Relaxed structures from a DFT study of O at the Σ5 (001) twist grain boundary in bcc Mo

They can include metastable forms and reference structures, such as a clean host or a free molecule. Learned potentials proposed many of the starting structures, and made any amorphous part.

A slab (Mo164), relaxed in r2SCAN with the first 32 atoms held:
164
Lattice="9.9636 0 0 0 9.9636 0 0 0 38.3" pbc="T T F"
Mo 6.091 0.108 15.738
Mo 8.925 0.887 15.743
Mo 5.013 2.987 15.703
Mo 1.109 5.09 15.738
Mo 3.943 5.869 15.743
Mo 0.031 7.969 15.703
Mo 1.841 2.189 15.95
Mo 8.189 3.787 15.952
Mo 6.823 7.171 15.95
Mo 3.207 8.769 15.952
Mo 3.747 1.057 17.239
Mo 6.282 4.921 17.241
Mo 8.729 6.039 17.239
Mo 1.3 9.903 17.241
Mo 6.525 2.136 17.725
Mo 3.495 3.86 17.706
Mo 1.543 7.118 17.725
Mo 8.477 8.842 17.706
Mo 9.441 1.721 18.032
Mo 0.591 4.265 18.031
Mo 4.458 6.703 18.032
Mo 5.572 9.247 18.031
Mo 1.653 2.368 19.405
Mo 8.374 3.621 19.4
Mo 6.635 7.35 19.405
Mo 3.392 8.603 19.4
Mo 7.506 0.505 19.589
Mo 4.61 1.551 19.585
Mo 5.417 4.436 19.588
Mo 2.524 5.487 19.589
Mo 9.592 6.533 19.585
Mo 0.435 9.418 19.588
Mo 5.789 0.11 6.499
Mo 9.224 0.885 6.501
Mo 1.806 2.097 6.504
Mo 5.236 2.876 6.502
Mo 7.785 4.092 6.503
Mo 1.248 4.866 6.5
Mo 3.8 6.092 6.5
Mo 7.225 6.864 6.503
Mo 9.776 8.082 6.501
Mo 3.246 8.862 6.503
Mo 4.006 1.002 7.945
Mo 7.023 1.986 7.942
Mo 0.019 2.997 7.94
Mo 3.038 3.977 7.94
Mo 5.999 4.989 7.944
Mo 9.014 5.969 7.943
Mo 2.011 6.981 7.939
Mo 5.03 7.961 7.939
Mo 7.99 8.972 7.941
Mo 1.044 9.956 7.945
Mo 6.008 0.004 9.537
Mo 9.005 0.991 9.537
Mo 2.024 1.994 9.549
Mo 5.019 2.988 9.534
Mo 8.003 3.985 9.549
Mo 1.032 4.983 9.538
Mo 4.018 5.975 9.538
Mo 7.01 6.973 9.55
Mo 0.03 7.97 9.534
Mo 3.026 8.965 9.548
Mo 4.014 0.997 11.108
Mo 7.007 1.995 11.099
Mo 0.033 2.988 11.097
Mo 3.026 3.982 11.098
Mo 6.016 4.98 11.11
Mo 8.997 5.978 11.11
Mo 2.023 6.976 11.097
Mo 5.017 7.97 11.097
Mo 8.006 8.964 11.098
Mo 1.036 9.961 11.108
Mo 6.008 0.01 12.673
Mo 9.005 0.985 12.673
Mo 2.015 1.996 12.72
Mo 5.016 2.987 12.665
Mo 8.013 3.98 12.721
Mo 1.031 4.989 12.674
Mo 4.018 5.97 12.675
Mo 6.999 6.978 12.721
Mo 0.032 7.971 12.665
Mo 3.035 8.962 12.72
Mo 7.006 2.012 14.229
Mo 0.034 2.99 14.222
Mo 3.025 3.965 14.229
Mo 2.025 6.995 14.229
Mo 5.015 7.969 14.222
Mo 8.008 8.947 14.229
Mo 1.069 0.009 14.259
Mo 3.979 0.986 14.259
Mo 6.054 4.988 14.261
Mo 8.958 5.97 14.26
Mo 2.523 0.504 21.051
Mo 9.501 1.536 21.054
Mo 6.526 2.494 21.066
Mo 3.5 3.496 21.064
Mo 0.528 4.455 21.055
Mo 7.504 5.486 21.052
Mo 4.519 6.518 21.055
Mo 1.545 7.475 21.066
Mo 8.482 8.478 21.064
Mo 5.51 9.437 21.054
Mo 1.528 2.488 22.621
Mo 8.499 3.503 22.622
Mo 6.51 7.47 22.621
Mo 3.518 8.485 22.622
Mo 7.503 0.505 22.658
Mo 4.517 1.502 22.659
Mo 5.509 4.49 22.658
Mo 2.522 5.487 22.658
Mo 9.499 6.484 22.658
Mo 0.527 9.472 22.658
Mo 2.521 0.503 24.197
Mo 9.497 1.506 24.197
Mo 6.511 2.498 24.196
Mo 3.518 3.491 24.203
Mo 0.531 4.49 24.196
Mo 7.503 5.484 24.197
Mo 4.515 6.488 24.197
Mo 1.53 7.48 24.196
Mo 8.5 8.473 24.203
Mo 5.513 9.472 24.196
Mo 7.502 0.508 25.804
Mo 4.522 1.503 25.803
Mo 1.528 2.497 25.782
Mo 8.497 3.492 25.796
Mo 5.512 4.489 25.802
Mo 2.52 5.49 25.804
Mo 9.504 6.485 25.803
Mo 6.51 7.479 25.782
Mo 3.515 8.474 25.796
Mo 0.53 9.47 25.802
Mo 2.522 0.495 27.345
Mo 9.487 1.502 27.342
Mo 6.509 2.498 27.317
Mo 3.529 3.493 27.345
Mo 0.53 4.501 27.341
Mo 7.503 5.477 27.344
Mo 4.505 6.484 27.342
Mo 1.527 7.479 27.317
Mo 8.511 8.475 27.345
Mo 5.512 9.483 27.341
Mo 1.526 2.497 28.899
Mo 6.508 7.478 28.899
Mo 7.484 0.514 28.982
Mo 4.525 1.522 28.984
Mo 8.493 3.475 28.983
Mo 5.532 4.482 28.982
Mo 2.502 5.496 28.982
Mo 9.507 6.504 28.984
Mo 3.511 8.457 28.983
Mo 0.55 9.463 28.982
Mo 6.51 2.5 30.324
Mo 1.528 7.481 30.324
Mo 2.536 0.636 30.422
Mo 9.626 1.488 30.421
Mo 3.388 3.509 30.424
Mo 0.515 4.362 30.42
Mo 7.518 5.617 30.422
Mo 4.644 6.47 30.421
Mo 8.37 8.491 30.424
Mo 5.497 9.344 30.42
Mo 1.526 2.5 31.806
Mo 6.508 7.482 31.806

A slab (Mo164O), relaxed in r2SCAN with the first 32 atoms held:
165
Lattice="9.9636 0 0 0 9.9636 0 0 0 38.3" pbc="T T F"
Mo 6.091 0.108 15.738
Mo 8.925 0.887 15.743
Mo 5.013 2.987 15.703
Mo 1.109 5.09 15.738
Mo 3.943 5.869 15.743
Mo 0.031 7.969 15.703
Mo 1.841 2.189 15.95
Mo 8.189 3.787 15.952
Mo 6.823 7.171 15.95
Mo 3.207 8.769 15.952
Mo 3.747 1.057 17.239
Mo 6.282 4.921 17.241
Mo 8.729 6.039 17.239
Mo 1.3 9.903 17.241
Mo 6.525 2.136 17.725
Mo 3.495 3.86 17.706
Mo 1.543 7.118 17.725
Mo 8.477 8.842 17.706
Mo 9.441 1.721 18.032
Mo 0.591 4.265 18.031
Mo 4.458 6.703 18.032
Mo 5.572 9.247 18.031
Mo 1.653 2.368 19.405
Mo 8.374 3.621 19.4
Mo 6.635 7.35 19.405
Mo 3.392 8.603 19.4
Mo 7.506 0.505 19.589
Mo 4.61 1.551 19.585
Mo 5.417 4.436 19.588
Mo 2.524 5.487 19.589
Mo 9.592 6.533 19.585
Mo 0.435 9.418 19.588
Mo 8.779 1.11 6.5
Mo 2.245 1.885 6.504
Mo 4.792 3.1 6.501
Mo 8.226 3.881 6.504
Mo 0.805 5.091 6.501
Mo 4.242 5.868 6.501
Mo 6.785 7.079 6.504
Mo 0.255 7.859 6.502
Mo 2.803 9.075 6.504
Mo 6.232 9.85 6.5
Mo 1.016 0.008 7.944
Mo 4.031 0.988 7.944
Mo 6.992 2 7.941
Mo 0.047 2.98 7.94
Mo 3.007 3.991 7.943
Mo 6.024 4.975 7.946
Mo 8.987 5.985 7.945
Mo 2.04 6.968 7.943
Mo 5 7.979 7.94
Mo 8.019 8.96 7.941
Mo 6.013 0.001 9.538
Mo 8.998 0.994 9.538
Mo 2.028 1.992 9.55
Mo 5.011 2.988 9.534
Mo 8.006 3.983 9.549
Mo 1.025 4.986 9.538
Mo 4.023 5.973 9.538
Mo 7.005 6.976 9.549
Mo 0.037 7.971 9.534
Mo 3.02 8.967 9.55
Mo 4.014 0.997 11.11
Mo 7.004 1.995 11.098
Mo 0.034 2.989 11.098
Mo 3.023 3.982 11.099
Mo 6.017 4.98 11.109
Mo 8.995 5.979 11.109
Mo 2.025 6.977 11.099
Mo 5.014 7.971 11.098
Mo 8.007 8.965 11.098
Mo 1.033 9.963 11.11
Mo 6.012 0.007 12.674
Mo 8.999 0.988 12.675
Mo 2.017 1.996 12.721
Mo 5.014 2.99 12.665
Mo 8.016 3.981 12.721
Mo 1.025 4.992 12.673
Mo 4.023 5.967 12.674
Mo 6.996 6.978 12.72
Mo 0.034 7.969 12.665
Mo 3.031 8.963 12.721
Mo 7.006 2.013 14.229
Mo 0.033 2.988 14.222
Mo 3.026 3.965 14.23
Mo 2.024 6.994 14.23
Mo 5.016 7.972 14.222
Mo 8.007 8.947 14.229
Mo 1.072 0.007 14.261
Mo 3.976 0.988 14.26
Mo 6.051 4.991 14.26
Mo 8.961 5.968 14.259
Mo 2.521 0.501 21.054
Mo 9.499 1.533 21.058
Mo 6.526 2.491 21.066
Mo 3.499 3.493 21.064
Mo 0.527 4.451 21.053
Mo 7.504 5.484 21.051
Mo 4.518 6.517 21.054
Mo 1.543 7.474 21.066
Mo 8.48 8.476 21.066
Mo 5.509 9.435 21.056
Mo 1.528 2.482 22.62
Mo 8.501 3.498 22.619
Mo 6.508 7.466 22.62
Mo 3.517 8.482 22.624
Mo 7.502 0.501 22.661
Mo 4.516 1.496 22.659
Mo 5.51 4.485 22.654
Mo 2.519 5.483 22.655
Mo 9.496 6.48 22.655
Mo 0.526 9.467 22.662
Mo 2.52 0.497 24.209
Mo 9.493 1.499 24.202
Mo 6.51 2.49 24.195
Mo 3.518 3.483 24.199
Mo 0.529 4.483 24.195
Mo 7.502 5.48 24.196
Mo 4.512 6.485 24.193
Mo 1.529 7.475 24.196
Mo 8.5 8.469 24.207
Mo 5.511 9.465 24.208
Mo 7.5 0.496 25.814
Mo 4.524 1.493 25.806
Mo 1.533 2.486 25.777
Mo 8.502 3.478 25.792
Mo 5.511 4.479 25.792
Mo 2.518 5.485 25.794
Mo 9.496 6.485 25.799
Mo 6.502 7.475 25.777
Mo 3.51 8.469 25.8
Mo 0.529 9.467 25.814
Mo 9.487 1.492 27.347
Mo 6.516 2.493 27.31
Mo 3.525 3.492 27.326
Mo 0.528 4.482 27.336
Mo 7.503 5.479 27.339
Mo 4.506 6.469 27.323
Mo 1.516 7.468 27.309
Mo 8.507 8.468 27.349
Mo 2.517 0.486 27.386
Mo 5.514 9.476 27.383
Mo 1.52 2.497 28.887
Mo 6.511 7.46 28.887
Mo 7.47 0.506 28.999
Mo 4.517 1.54 28.966
Mo 8.482 3.461 28.983
Mo 5.528 4.479 28.962
Mo 2.502 5.48 28.962
Mo 9.514 6.5 28.985
Mo 3.515 8.42 28.966
Mo 0.561 9.452 28.999
Mo 6.522 2.504 30.311
Mo 1.511 7.459 30.312
Mo 9.683 1.478 30.418
Mo 3.389 3.503 30.388
Mo 0.513 4.372 30.409
Mo 7.518 5.586 30.41
Mo 4.642 6.455 30.386
Mo 8.311 8.48 30.421
Mo 2.675 0.605 30.645
Mo 5.354 9.353 30.646
Mo 1.529 2.537 31.809
Mo 6.502 7.421 31.809
O 4.016 9.961 31.873

A slab (Mo164O), relaxed in r2SCAN with the first 32 atoms held:
165
Lattice="9.9636 0 0 0 9.9636 0 0 0 38.3" pbc="T T F"
Mo 6.091 0.108 15.738
Mo 8.925 0.887 15.743
Mo 5.013 2.987 15.703
Mo 1.109 5.09 15.738
Mo 3.943 5.869 15.743
Mo 0.031 7.969 15.703
Mo 1.841 2.189 15.95
Mo 8.189 3.787 15.952
Mo 6.823 7.171 15.95
Mo 3.207 8.769 15.952
Mo 3.747 1.057 17.239
Mo 6.282 4.921 17.241
Mo 8.729 6.039 17.239
Mo 1.3 9.903 17.241
Mo 6.525 2.136 17.725
Mo 3.495 3.86 17.706
Mo 1.543 7.118 17.725
Mo 8.477 8.842 17.706
Mo 9.441 1.721 18.032
Mo 0.591 4.265 18.031
Mo 4.458 6.703 18.032
Mo 5.572 9.247 18.031
Mo 1.653 2.368 19.405
Mo 8.374 3.621 19.4
Mo 6.635 7.35 19.405
Mo 3.392 8.603 19.4
Mo 7.506 0.505 19.589
Mo 4.61 1.551 19.585
Mo 5.417 4.436 19.588
Mo 2.524 5.487 19.589
Mo 9.592 6.533 19.585
Mo 0.435 9.418 19.588
Mo 8.779 1.109 6.5
Mo 2.245 1.885 6.504
Mo 4.792 3.1 6.501
Mo 8.226 3.881 6.504
Mo 0.805 5.091 6.501
Mo 4.242 5.868 6.501
Mo 6.785 7.078 6.504
Mo 0.256 7.859 6.501
Mo 2.803 9.075 6.504
Mo 6.232 9.85 6.5
Mo 1.016 0.008 7.944
Mo 4.031 0.987 7.944
Mo 6.992 1.999 7.941
Mo 0.047 2.98 7.94
Mo 3.008 3.991 7.943
Mo 6.024 4.974 7.946
Mo 8.987 5.984 7.946
Mo 2.04 6.968 7.943
Mo 5.001 7.979 7.94
Mo 8.019 8.96 7.941
Mo 6.013 0.001 9.538
Mo 8.998 0.994 9.538
Mo 2.028 1.992 9.55
Mo 5.011 2.988 9.534
Mo 8.006 3.983 9.549
Mo 1.025 4.986 9.538
Mo 4.023 5.973 9.538
Mo 7.005 6.976 9.549
Mo 0.037 7.971 9.534
Mo 3.02 8.967 9.55
Mo 4.015 0.996 11.11
Mo 7.005 1.994 11.098
Mo 0.034 2.988 11.098
Mo 3.023 3.982 11.099
Mo 6.017 4.98 11.109
Mo 8.995 5.979 11.109
Mo 2.025 6.977 11.099
Mo 5.014 7.971 11.098
Mo 8.007 8.964 11.098
Mo 1.034 9.962 11.11
Mo 6.012 0.007 12.674
Mo 8.999 0.988 12.675
Mo 2.017 1.996 12.721
Mo 5.014 2.99 12.665
Mo 8.016 3.981 12.721
Mo 1.025 4.992 12.673
Mo 4.023 5.967 12.674
Mo 6.996 6.978 12.721
Mo 0.034 7.969 12.665
Mo 3.031 8.962 12.721
Mo 7.006 2.013 14.229
Mo 0.033 2.987 14.222
Mo 3.025 3.965 14.23
Mo 2.024 6.994 14.23
Mo 5.016 7.972 14.222
Mo 8.007 8.947 14.229
Mo 1.072 0.006 14.261
Mo 3.976 0.988 14.26
Mo 6.051 4.99 14.26
Mo 8.961 5.968 14.259
Mo 7.505 5.485 21.05
Mo 2.522 0.504 21.054
Mo 9.5 1.536 21.054
Mo 6.527 2.493 21.067
Mo 3.501 3.496 21.064
Mo 0.53 4.454 21.056
Mo 4.519 6.519 21.054
Mo 1.545 7.475 21.068
Mo 8.482 8.477 21.065
Mo 5.51 9.437 21.054
Mo 1.528 2.488 22.621
Mo 8.5 3.504 22.619
Mo 6.51 7.469 22.619
Mo 3.517 8.484 22.622
Mo 7.505 0.506 22.657
Mo 4.517 1.5 22.659
Mo 5.51 4.487 22.655
Mo 2.522 5.487 22.659
Mo 9.5 6.485 22.656
Mo 0.53 9.471 22.66
Mo 2.523 0.503 24.209
Mo 9.498 1.504 24.193
Mo 6.511 2.498 24.197
Mo 3.519 3.493 24.205
Mo 0.534 4.489 24.202
Mo 7.505 5.485 24.194
Mo 4.513 6.49 24.197
Mo 1.531 7.479 24.208
Mo 8.502 8.472 24.202
Mo 5.512 9.47 24.193
Mo 7.504 0.508 25.803
Mo 4.521 1.5 25.806
Mo 1.532 2.499 25.782
Mo 8.502 3.496 25.791
Mo 5.51 4.482 25.802
Mo 2.521 5.487 25.803
Mo 9.506 6.493 25.801
Mo 6.508 7.477 25.776
Mo 3.513 8.473 25.792
Mo 0.532 9.474 25.807
Mo 9.477 1.515 27.322
Mo 6.505 2.5 27.318
Mo 3.527 3.487 27.347
Mo 7.511 5.472 27.337
Mo 4.511 6.473 27.334
Mo 8.509 8.467 27.334
Mo 5.522 9.49 27.325
Mo 2.523 0.507 27.381
Mo 0.541 4.501 27.351
Mo 1.529 7.471 27.354
Mo 1.512 2.511 28.891
Mo 6.511 7.476 28.889
Mo 3.551 8.448 28.927
Mo 7.479 0.502 28.974
Mo 4.504 1.513 29.011
Mo 8.498 3.482 28.979
Mo 5.525 4.494 28.984
Mo 2.513 5.474 28.987
Mo 9.49 6.503 28.989
Mo 0.539 9.493 28.964
Mo 6.511 2.496 30.318
Mo 9.594 1.542 30.386
Mo 3.382 3.422 30.421
Mo 0.543 4.439 30.401
Mo 7.492 5.599 30.416
Mo 4.605 6.485 30.402
Mo 8.395 8.449 30.403
Mo 5.551 9.381 30.401
Mo 1.632 7.656 30.481
Mo 2.42 0.478 30.651
Mo 1.486 2.509 31.798
Mo 6.509 7.479 31.776
O 2.163 8.929 31.814

A slab (Mo164O), relaxed in r2SCAN with the first 32 atoms held:
165
Lattice="9.9636 0 0 0 9.9636 0 0 0 38.3" pbc="T T F"
Mo 6.091 0.108 15.738
Mo 8.925 0.887 15.743
Mo 5.013 2.987 15.703
Mo 1.109 5.09 15.738
Mo 3.943 5.869 15.743
Mo 0.031 7.969 15.703
Mo 1.841 2.189 15.95
Mo 8.189 3.787 15.952
Mo 6.823 7.171 15.95
Mo 3.207 8.769 15.952
Mo 3.747 1.057 17.239
Mo 6.282 4.921 17.241
Mo 8.729 6.039 17.239
Mo 1.3 9.903 17.241
Mo 6.525 2.136 17.725
Mo 3.495 3.86 17.706
Mo 1.543 7.118 17.725
Mo 8.477 8.842 17.706
Mo 9.441 1.721 18.032
Mo 0.591 4.265 18.031
Mo 4.458 6.703 18.032
Mo 5.572 9.247 18.031
Mo 1.653 2.368 19.405
Mo 8.374 3.621 19.4
Mo 6.635 7.35 19.405
Mo 3.392 8.603 19.4
Mo 7.506 0.505 19.589
Mo 4.61 1.551 19.585
Mo 5.417 4.436 19.588
Mo 2.524 5.487 19.589
Mo 9.592 6.533 19.585
Mo 0.435 9.418 19.588
O 6.861 2.06 5.853
Mo 8.816 1.065 6.52
Mo 2.255 1.984 6.509
Mo 4.998 3.033 6.478
Mo 8.162 3.841 6.499
Mo 0.756 5.048 6.48
Mo 4.226 5.797 6.481
Mo 6.782 7.132 6.497
Mo 0.206 7.88 6.508
Mo 2.848 9.076 6.516
Mo 6.185 9.947 6.502
Mo 1.012 0.008 7.921
Mo 4.012 0.991 7.942
Mo 0.054 2.981 7.926
Mo 3.03 3.988 7.924
Mo 6.024 4.99 7.946
Mo 8.98 5.987 7.931
Mo 2.033 6.978 7.906
Mo 4.983 7.984 7.926
Mo 7.999 8.953 7.933
Mo 6.987 1.999 8.018
Mo 9.012 0.984 9.548
Mo 5.004 2.999 9.541
Mo 1.032 4.987 9.514
Mo 4.016 5.975 9.536
Mo 0.036 7.972 9.532
Mo 6.003 9.954 9.545
Mo 2.027 1.995 9.554
Mo 8.023 3.993 9.553
Mo 7.003 6.985 9.551
Mo 3.01 8.963 9.56
Mo 4.013 0.996 11.109
Mo 7.01 1.996 11.102
Mo 0.037 2.99 11.091
Mo 3.022 3.985 11.097
Mo 6.018 4.985 11.105
Mo 8.994 5.985 11.105
Mo 2.024 6.974 11.085
Mo 5.007 7.965 11.092
Mo 8.004 8.966 11.095
Mo 1.037 9.961 11.099
Mo 6.012 0.007 12.675
Mo 9.001 0.989 12.677
Mo 2.018 1.996 12.724
Mo 5.015 2.991 12.666
Mo 8.017 3.982 12.721
Mo 1.028 4.992 12.665
Mo 4.023 5.968 12.672
Mo 6.996 6.978 12.723
Mo 0.035 7.97 12.663
Mo 3.031 8.961 12.723
Mo 7.007 2.013 14.231
Mo 0.034 2.99 14.22
Mo 3.025 3.965 14.228
Mo 2.022 6.992 14.225
Mo 5.015 7.971 14.222
Mo 8.008 8.947 14.228
Mo 1.073 0.007 14.259
Mo 3.977 0.988 14.259
Mo 6.053 4.99 14.258
Mo 8.96 5.97 14.259
Mo 2.522 0.504 21.052
Mo 9.501 1.537 21.055
Mo 6.526 2.494 21.066
Mo 3.499 3.496 21.064
Mo 0.528 4.455 21.055
Mo 7.504 5.486 21.051
Mo 4.519 6.518 21.054
Mo 1.544 7.476 21.066
Mo 8.481 8.478 21.064
Mo 5.51 9.437 21.055
Mo 1.528 2.488 22.621
Mo 8.499 3.503 22.622
Mo 6.51 7.47 22.621
Mo 3.517 8.484 22.622
Mo 7.503 0.505 22.658
Mo 4.517 1.502 22.659
Mo 5.509 4.49 22.658
Mo 2.521 5.487 22.658
Mo 9.499 6.484 22.659
Mo 0.527 9.472 22.658
Mo 2.521 0.503 24.197
Mo 9.496 1.506 24.197
Mo 6.511 2.498 24.196
Mo 3.518 3.491 24.203
Mo 0.531 4.49 24.197
Mo 7.503 5.485 24.197
Mo 4.514 6.488 24.197
Mo 1.529 7.48 24.196
Mo 8.499 8.473 24.203
Mo 5.513 9.472 24.196
Mo 7.502 0.508 25.804
Mo 4.522 1.503 25.803
Mo 1.528 2.497 25.782
Mo 8.497 3.492 25.796
Mo 5.511 4.489 25.803
Mo 2.52 5.49 25.805
Mo 9.504 6.485 25.803
Mo 6.51 7.479 25.782
Mo 3.515 8.474 25.796
Mo 0.529 9.471 25.803
Mo 2.521 0.495 27.345
Mo 9.487 1.502 27.342
Mo 6.509 2.498 27.318
Mo 3.529 3.493 27.345
Mo 0.53 4.501 27.342
Mo 7.503 5.477 27.345
Mo 4.505 6.484 27.342
Mo 1.527 7.479 27.318
Mo 8.511 8.475 27.345
Mo 5.512 9.483 27.341
Mo 1.526 2.497 28.9
Mo 6.508 7.478 28.9
Mo 7.484 0.514 28.982
Mo 4.525 1.522 28.984
Mo 8.492 3.476 28.983
Mo 5.531 4.481 28.982
Mo 2.502 5.496 28.982
Mo 9.506 6.504 28.984
Mo 3.51 8.457 28.983
Mo 0.549 9.463 28.982
Mo 6.51 2.5 30.324
Mo 1.527 7.482 30.324
Mo 2.535 0.636 30.422
Mo 9.626 1.488 30.421
Mo 3.388 3.509 30.424
Mo 0.515 4.362 30.42
Mo 7.517 5.617 30.422
Mo 4.644 6.47 30.421
Mo 8.37 8.491 30.424
Mo 5.497 9.344 30.42
Mo 1.525 2.501 31.806
Mo 6.507 7.482 31.806

A slab (Mo164O), relaxed in r2SCAN with the first 32 atoms held:
165
Lattice="9.9636 0 0 0 9.9636 0 0 0 38.3" pbc="T T F"
Mo 6.091 0.108 15.738
Mo 8.925 0.887 15.743
Mo 5.013 2.987 15.703
Mo 1.109 5.09 15.738
Mo 3.943 5.869 15.743
Mo 0.031 7.969 15.703
Mo 1.841 2.189 15.95
Mo 8.189 3.787 15.952
Mo 6.823 7.171 15.95
Mo 3.207 8.769 15.952
Mo 3.747 1.057 17.239
Mo 6.282 4.921 17.241
Mo 8.729 6.039 17.239
Mo 1.3 9.903 17.241
Mo 6.525 2.136 17.725
Mo 3.495 3.86 17.706
Mo 1.543 7.118 17.725
Mo 8.477 8.842 17.706
Mo 9.441 1.721 18.032
Mo 0.591 4.265 18.031
Mo 4.458 6.703 18.032
Mo 5.572 9.247 18.031
Mo 1.653 2.368 19.405
Mo 8.374 3.621 19.4
Mo 6.635 7.35 19.405
Mo 3.392 8.603 19.4
Mo 7.506 0.505 19.589
Mo 4.61 1.551 19.585
Mo 5.417 4.436 19.588
Mo 2.524 5.487 19.589
Mo 9.592 6.533 19.585
Mo 0.435 9.418 19.588
O 0.562 1.486 5.085
Mo 9.153 1.127 6.371
Mo 1.934 1.869 6.391
Mo 4.736 3.029 6.495
Mo 1.062 5.137 6.541
Mo 4.222 5.816 6.502
Mo 6.811 7.126 6.508
Mo 9.951 7.819 6.544
Mo 6.281 9.945 6.5
Mo 8.031 3.876 6.555
Mo 3 9.048 6.559
Mo 4.024 0.975 7.918
Mo 7.01 2.004 7.92
Mo 2.996 3.985 7.938
Mo 6.048 4.965 7.927
Mo 9.002 5.97 7.923
Mo 2.023 6.982 7.923
Mo 4.982 7.989 7.922
Mo 8.029 8.969 7.932
Mo 0.025 3.013 7.951
Mo 1.043 9.938 7.959
Mo 6.017 0.011 9.528
Mo 9.005 0.997 9.527
Mo 2.027 1.987 9.54
Mo 5.008 2.979 9.52
Mo 4.028 5.973 9.532
Mo 7.002 6.975 9.543
Mo 7.999 3.988 9.584
Mo 1.03 4.996 9.562
Mo 0.031 7.958 9.558
Mo 3.031 8.961 9.586
Mo 4.017 0.996 11.101
Mo 7.005 1.996 11.09
Mo 0.031 2.99 11.093
Mo 3.02 3.981 11.096
Mo 6.013 4.973 11.1
Mo 8.993 5.974 11.103
Mo 2.028 6.982 11.092
Mo 5.02 7.977 11.09
Mo 8.011 8.967 11.095
Mo 1.039 9.96 11.105
Mo 6.01 0.008 12.668
Mo 9 0.987 12.668
Mo 2.018 1.996 12.715
Mo 5.017 2.99 12.657
Mo 8.017 3.98 12.729
Mo 1.027 4.99 12.679
Mo 4.021 5.967 12.67
Mo 6.997 6.978 12.717
Mo 0.034 7.97 12.67
Mo 3.032 8.964 12.728
Mo 7.006 2.011 14.226
Mo 0.035 2.987 14.221
Mo 3.026 3.965 14.229
Mo 2.027 6.993 14.227
Mo 5.018 7.971 14.22
Mo 8.008 8.946 14.229
Mo 1.072 0.007 14.258
Mo 3.978 0.987 14.255
Mo 6.05 4.988 14.257
Mo 8.959 5.97 14.257
Mo 2.523 0.504 21.052
Mo 9.501 1.537 21.055
Mo 6.527 2.494 21.066
Mo 3.5 3.496 21.064
Mo 0.529 4.455 21.055
Mo 7.505 5.486 21.051
Mo 4.519 6.519 21.054
Mo 1.545 7.476 21.066
Mo 8.482 8.478 21.064
Mo 5.511 9.437 21.055
Mo 1.528 2.488 22.621
Mo 8.5 3.503 22.622
Mo 6.51 7.47 22.621
Mo 3.518 8.485 22.622
Mo 7.504 0.505 22.658
Mo 4.518 1.502 22.659
Mo 5.509 4.49 22.658
Mo 2.522 5.487 22.659
Mo 9.499 6.484 22.659
Mo 0.527 9.472 22.658
Mo 2.521 0.503 24.197
Mo 9.497 1.507 24.197
Mo 6.512 2.498 24.196
Mo 3.518 3.491 24.203
Mo 0.532 4.49 24.197
Mo 7.503 5.485 24.197
Mo 4.515 6.488 24.197
Mo 1.53 7.48 24.196
Mo 8.5 8.473 24.203
Mo 5.513 9.472 24.197
Mo 7.502 0.508 25.804
Mo 4.523 1.503 25.803
Mo 1.529 2.498 25.782
Mo 8.498 3.493 25.796
Mo 5.512 4.489 25.803
Mo 2.521 5.49 25.805
Mo 9.504 6.485 25.803
Mo 6.51 7.479 25.782
Mo 3.516 8.474 25.796
Mo 0.53 9.471 25.803
Mo 2.522 0.496 27.345
Mo 9.488 1.503 27.342
Mo 6.51 2.498 27.318
Mo 3.53 3.494 27.345
Mo 0.531 4.502 27.342
Mo 7.504 5.478 27.345
Mo 4.506 6.485 27.342
Mo 1.528 7.48 27.318
Mo 8.512 8.475 27.345
Mo 5.513 9.484 27.342
Mo 1.527 2.497 28.9
Mo 6.509 7.479 28.9
Mo 7.485 0.515 28.982
Mo 4.526 1.523 28.984
Mo 8.493 3.476 28.983
Mo 5.532 4.482 28.982
Mo 2.503 5.497 28.982
Mo 9.508 6.505 28.984
Mo 3.512 8.458 28.983
Mo 0.55 9.464 28.982
Mo 6.511 2.5 30.324
Mo 1.529 7.482 30.324
Mo 2.537 0.636 30.422
Mo 9.627 1.489 30.422
Mo 3.389 3.51 30.424
Mo 0.516 4.363 30.42
Mo 7.518 5.618 30.422
Mo 4.645 6.471 30.422
Mo 8.371 8.492 30.424
Mo 5.498 9.344 30.42
Mo 1.527 2.502 31.806
Mo 6.509 7.483 31.806
